Relaxed surfaces of SLi2 (Fm-3m)

Miller indices refer to the conventional cell with roughly a = 5.7 Å. A slab's termination, or an adsorbate's site, needn't be the most stable one. Unless it was free, the lattice is the bulk crystal's, which may come from another functional.

A (111) slab (10 Li and 5 S atoms), relaxed in r2SCAN:
15
Lattice="4.0239 0 0 -2.0119 3.4848 0 0 0 28.8447" pbc="T T F"
Li 2.012 1.162 7.158
S 0 0 7.815
Li 0 2.323 8.67
Li 0 0 10.292
S 0 2.323 11.128
Li 2.012 1.162 11.95
Li 0 2.323 13.597
S 2.012 1.162 14.422
Li 0 0 15.248
Li 2.012 1.162 16.894
S 0 0 17.717
Li 0 2.323 18.552
Li 0 0 20.174
S 0 2.323 21.03
Li 2.012 1.162 21.687

A (110) slab (32 Li and 16 S atoms), relaxed in r2SCAN:
48
Lattice="4.0239 0 0 0 11.3813 0 0 0 30.1556" pbc="T T F"
S 0 0 7.079
Li 2.012 1.33 7.119
Li 2.012 10.051 7.119
Li 0 1.364 9.045
S 2.012 2.835 9.048
S 2.012 8.546 9.048
Li 0 10.017 9.045
Li 0 4.064 9.162
Li 0 7.317 9.162
Li 2.012 4.259 11.041
S 0 5.691 10.98
Li 2.012 7.122 11.041
S 0 0 11.098
Li 2.012 1.419 11.053
Li 2.012 9.963 11.053
Li 0 1.426 13.072
S 2.012 2.86 13.067
Li 0 4.268 13.057
Li 0 7.113 13.057
S 2.012 8.521 13.067
Li 0 9.956 13.072
S 0 0 15.093
Li 2.012 1.423 15.079
Li 2.012 4.268 15.076
S 0 5.691 15.062
Li 2.012 7.113 15.076
Li 2.012 9.959 15.079
Li 0 1.422 17.098
S 2.012 2.831 17.089
Li 0 4.265 17.083
Li 0 7.116 17.083
S 2.012 8.551 17.089
Li 0 9.959 17.098
Li 2.012 1.432 19.114
Li 2.012 4.272 19.102
S 0 5.691 19.058
Li 2.012 7.109 19.102
Li 2.012 9.949 19.114
S 0 0 19.176
Li 0 1.626 20.993
Li 0 9.755 20.993
S 2.012 2.856 21.107
Li 0 4.326 21.11
Li 0 7.055 21.11
S 2.012 8.526 21.107
Li 2.012 4.361 23.037
Li 2.012 7.021 23.037
S 0 5.691 23.077

A (331) slab (20 Li and 10 S atoms), relaxed in r2SCAN:
30
Lattice="4.0239 0 0 2.0119 8.7699 0 0 0 26.4625" pbc="T T F"
Li 2.012 1.4 7.118
S 4.024 0.064 7.385
Li 4.024 7.63 7.735
Li 4.024 4.471 8.512
S 2.012 3.241 8.684
Li 4.024 1.811 9.015
Li 2.012 7.869 9.612
S 4.024 6.453 9.905
Li 2.012 5.088 10.295
Li 2.012 2.305 10.95
S 4.024 0.911 11.297
Li 4.024 8.305 11.593
Li 4.024 5.538 12.244
S 2.012 4.168 12.582
Li 4.024 2.771 12.902
Li 2.012 8.769 13.56
S 4.024 7.371 13.881
Li 2.012 6.001 14.218
Li 2.012 3.235 14.869
S 4.024 1.859 15.166
Li 2.012 0.464 15.513
Li 4.024 6.451 16.168
S 2.012 5.087 16.558
Li 4.024 3.67 16.85
Li 4.024 0.959 17.447
S 4.024 8.299 17.779
Li 2.012 7.068 17.95
Li 2.012 3.909 18.727
S 4.024 2.706 19.077
Li 2.012 1.369 19.344
